Relaxed surfaces of CoTi2O5 (Cmcm)

Miller indices refer to the conventional cell with roughly a = 3.7 Å, b = 9.7 Å, c = 10.1 Å. A slab's termination, or an adsorbate's site, needn't be the most stable one. Unless it was free, the lattice is the bulk crystal's, which may come from another functional.

A (023) slab with CH3 added as an adsorbate (1 C, 12 Co, 3 H, 60 O and 24 Ti atoms, net moment 1 μB), relaxed in r2SCAN+U with the first 32 atoms held:
100
Lattice="7.4494 0 0 1.8626 17.7863 0 0 0 22.6164" pbc="T T F"
O 1.86 6.672 6.093
O 5.584 6.673 6.095
O 3.723 0.872 6.506
O 7.446 0.872 6.504
O 1.86 3.644 6.607
O 5.585 3.644 6.607
O 3.722 8.887 6.815
O 7.448 8.887 6.815
Co 3.723 2.817 6.888
Co 7.448 2.816 6.888
O 1.86 14.842 6.938
O 5.585 14.841 6.939
Ti 1.86 8.208 7.078
Ti 5.585 8.209 7.079
O 3.722 16.578 7.292
O 7.447 16.579 7.298
Ti 1.86 17.157 7.295
Ti 5.584 17.157 7.295
Ti 1.86 5.32 7.361
Ti 5.585 5.319 7.361
Ti 3.72 14.509 7.444
Ti 7.445 14.508 7.445
Co 3.723 10.686 7.744
Co 7.447 10.686 7.745
O 3.722 5.113 7.86
O 7.448 5.114 7.861
O 3.723 12.714 7.851
O 7.447 12.713 7.851
O 1.86 10.123 8.314
O 5.585 10.122 8.313
O 1.861 7.2 8.507
O 5.585 7.199 8.507
O 3.734 2.585 8.883
O 7.433 2.587 8.883
O 3.721 14.81 9.25
O 1.849 17.492 9.167
O 5.596 17.491 9.168
O 7.446 14.774 9.277
O 1.86 4.733 9.519
O 5.585 4.728 9.537
Ti 3.72 4.305 9.742
Ti 7.45 4.306 9.742
Co 7.447 16.748 9.714
Co 3.722 16.755 9.675
Ti 3.723 13.017 9.927
O 3.723 10.905 10.05
O 7.447 10.902 10.015
Ti 7.447 13.005 9.958
Ti 1.863 10.507 10.163
Ti 5.583 10.505 10.163
O 1.818 12.541 10.207
O 5.628 12.543 10.204
Ti 3.72 1.461 10.354
Ti 7.446 1.463 10.354
Co 1.86 6.772 10.398
Co 5.584 6.77 10.399
O 1.858 0.986 10.566
O 5.584 1.023 10.624
O 3.72 6.032 10.949
O 1.856 8.744 10.86
O 5.589 8.743 10.857
O 7.449 6.031 10.95
O 3.68 3.158 11.232
O 7.49 3.159 11.233
O 3.718 16.331 11.609
O 7.449 16.369 11.624
O 7.447 13.465 11.87
O 3.716 13.43 11.957
O 3.689 0.682 12.318
O 7.481 0.687 12.321
O 1.846 10.786 12.334
O 5.597 10.787 12.329
Co 1.844 12.826 12.398
Co 5.594 12.832 12.385
Ti 1.86 0.224 12.67
Ti 1.857 9.005 12.68
Ti 5.586 9.006 12.678
Ti 5.584 0.398 12.766
Ti 3.722 6.37 12.816
Ti 7.447 6.369 12.817
O 1.86 6.908 12.798
O 5.584 6.907 12.79
Ti 3.719 15.182 12.993
Ti 7.446 15.291 13.02
Co 3.793 2.955 13.196
Co 7.374 2.954 13.197
O 3.723 8.62 13.188
O 7.445 8.614 13.195
O 1.852 14.672 13.349
O 5.587 14.671 13.344
O 5.582 2.103 13.529
O 3.725 4.868 13.633
O 7.443 4.866 13.633
O 1.861 2.136 13.728
O 3.722 16.82 13.991
O 7.445 16.864 14.024
C 1.866 2.04 15.169
H 0.99 1.487 15.519
H 2.757 1.507 15.513
H 1.857 3.045 15.594

A (023) slab with CH3 added as an adsorbate (1 C, 12 Co, 3 H, 60 O and 24 Ti atoms, net moment 1 μB), relaxed in r2SCAN+U with the first 32 atoms held:
100
Lattice="7.4494 0 0 1.8626 17.7863 0 0 0 22.6164" pbc="T T F"
O 1.86 6.672 6.093
O 5.584 6.673 6.095
O 3.723 0.872 6.506
O 7.446 0.872 6.504
O 1.86 3.644 6.607
O 5.585 3.644 6.607
O 3.722 8.887 6.815
O 7.448 8.887 6.815
Co 3.723 2.817 6.888
Co 7.448 2.816 6.888
O 1.86 14.842 6.938
O 5.585 14.841 6.939
Ti 1.86 8.208 7.078
Ti 5.585 8.209 7.079
O 3.722 16.578 7.292
O 7.447 16.579 7.298
Ti 1.86 17.157 7.295
Ti 5.584 17.157 7.295
Ti 1.86 5.32 7.361
Ti 5.585 5.319 7.361
Ti 3.72 14.509 7.444
Ti 7.445 14.508 7.445
Co 3.723 10.686 7.744
Co 7.447 10.686 7.745
O 3.722 5.113 7.86
O 7.448 5.114 7.861
O 3.723 12.714 7.851
O 7.447 12.713 7.851
O 1.86 10.123 8.314
O 5.585 10.122 8.313
O 1.861 7.2 8.507
O 5.585 7.199 8.507
O 3.713 2.587 8.876
O 7.458 2.587 8.877
O 1.866 17.49 9.168
O 5.577 17.488 9.169
O 3.722 14.804 9.251
O 7.447 14.773 9.276
O 1.861 4.731 9.532
O 5.585 4.727 9.528
Ti 3.722 4.301 9.747
Ti 7.449 4.301 9.747
Co 3.721 16.748 9.723
Co 7.448 16.749 9.709
Ti 3.723 13.002 9.907
O 3.723 10.9 10.049
O 7.448 10.901 10.017
Ti 7.448 13.003 9.953
Ti 1.861 10.499 10.165
Ti 5.584 10.501 10.164
O 1.82 12.543 10.205
O 5.626 12.542 10.207
Ti 3.74 1.459 10.345
Ti 7.431 1.461 10.346
Co 1.86 6.766 10.398
Co 5.586 6.767 10.397
O 1.86 1.007 10.628
O 5.586 1.014 10.57
O 1.854 8.741 10.86
O 5.592 8.742 10.859
O 3.724 6.032 10.951
O 7.447 6.031 10.951
O 3.728 3.149 11.233
O 7.443 3.15 11.234
O 3.697 16.304 11.64
O 7.452 16.345 11.614
O 7.448 13.456 11.874
O 3.729 13.418 11.954
O 3.728 0.626 12.254
O 7.443 0.631 12.262
O 1.849 10.787 12.328
O 5.598 10.786 12.33
Co 1.841 12.82 12.391
Co 5.612 12.816 12.401
Ti 1.863 0.494 12.671
Ti 1.859 9.002 12.681
Ti 5.588 9.001 12.681
Ti 5.586 0.393 12.764
Ti 3.723 6.367 12.819
Ti 7.448 6.366 12.819
O 1.861 6.912 12.8
O 5.585 6.913 12.798
Ti 3.721 15.13 12.916
Ti 7.448 15.287 13.014
Co 3.764 2.948 13.218
Co 7.408 2.943 13.219
O 3.723 8.628 13.191
O 7.448 8.622 13.199
O 1.861 14.665 13.358
O 5.588 14.668 13.357
O 1.865 2.085 13.516
O 5.583 2.085 13.525
O 3.729 4.868 13.63
O 7.443 4.865 13.629
O 7.44 16.851 14.031
O 3.762 16.874 14.053
C 4.036 17.007 15.445
H 5.056 16.673 15.646
H 2.07 0.264 15.744
H 3.324 16.404 16.013

A (023) slab (12 Co, 60 O and 24 Ti atoms), relaxed in r2SCAN+U with the first 32 atoms held:
96
Lattice="7.4494 0 0 1.8626 17.7863 0 0 0 22.6164" pbc="T T F"
O 1.86 6.672 6.093
O 5.584 6.673 6.095
O 3.723 0.872 6.506
O 7.446 0.872 6.504
O 1.86 3.644 6.607
O 5.585 3.644 6.607
O 3.722 8.887 6.815
O 7.448 8.887 6.815
Co 3.723 2.817 6.888
Co 7.448 2.816 6.888
O 1.86 14.842 6.938
O 5.585 14.841 6.939
Ti 1.86 8.208 7.078
Ti 5.585 8.209 7.079
O 3.722 16.578 7.292
O 7.447 16.579 7.298
Ti 1.86 17.157 7.295
Ti 5.584 17.157 7.295
Ti 1.86 5.32 7.361
Ti 5.585 5.319 7.361
Ti 3.72 14.509 7.444
Ti 7.445 14.508 7.445
Co 3.723 10.686 7.744
Co 7.447 10.686 7.745
O 3.722 5.113 7.86
O 7.448 5.114 7.861
O 3.723 12.714 7.851
O 7.447 12.713 7.851
O 1.86 10.123 8.314
O 5.585 10.122 8.313
O 1.861 7.2 8.507
O 5.585 7.199 8.507
O 3.722 2.592 8.88
O 7.448 2.592 8.88
O 1.861 17.485 9.159
O 5.583 17.485 9.159
O 3.72 14.782 9.27
O 7.446 14.781 9.272
O 1.86 4.738 9.536
O 5.585 4.738 9.535
Ti 3.723 4.288 9.745
Ti 7.447 4.288 9.745
Co 3.723 16.773 9.722
Co 7.447 16.773 9.721
O 3.723 10.952 10.022
O 7.447 10.951 10.023
Ti 3.722 13.033 9.953
Ti 7.447 13.033 9.956
O 1.86 12.585 10.094
O 5.585 12.586 10.094
Ti 1.86 10.504 10.162
Ti 5.585 10.504 10.162
Ti 3.722 1.461 10.373
Ti 7.447 1.461 10.372
Co 1.86 6.764 10.396
Co 5.585 6.764 10.396
O 1.86 1.012 10.583
O 5.584 1.011 10.583
O 1.861 8.756 10.847
O 5.585 8.756 10.846
O 3.723 6.053 10.959
O 7.447 6.053 10.958
O 3.722 3.157 11.238
O 7.447 3.157 11.238
O 3.722 16.337 11.611
O 7.447 16.335 11.609
O 3.723 13.418 11.802
O 7.447 13.414 11.804
O 3.722 0.635 12.258
O 7.447 0.635 12.258
O 1.861 10.825 12.267
O 5.584 10.825 12.266
Co 1.861 12.85 12.372
Co 5.584 12.85 12.372
Ti 1.86 9.029 12.673
Ti 5.585 9.029 12.673
Ti 1.86 0.428 12.758
Ti 5.585 0.429 12.758
Ti 3.722 6.38 12.823
Ti 7.447 6.38 12.823
O 1.86 6.96 12.823
O 5.585 6.96 12.823
Ti 3.722 15.326 13.039
Ti 7.447 15.327 13.038
Co 3.722 2.934 13.231
Co 7.447 2.934 13.23
O 3.723 8.697 13.179
O 7.447 8.698 13.178
O 1.861 14.648 13.302
O 5.585 14.648 13.301
O 1.859 2.106 13.509
O 5.585 2.106 13.51
O 3.721 4.88 13.613
O 7.449 4.879 13.612
O 3.722 16.86 14.025
O 7.447 16.861 14.024
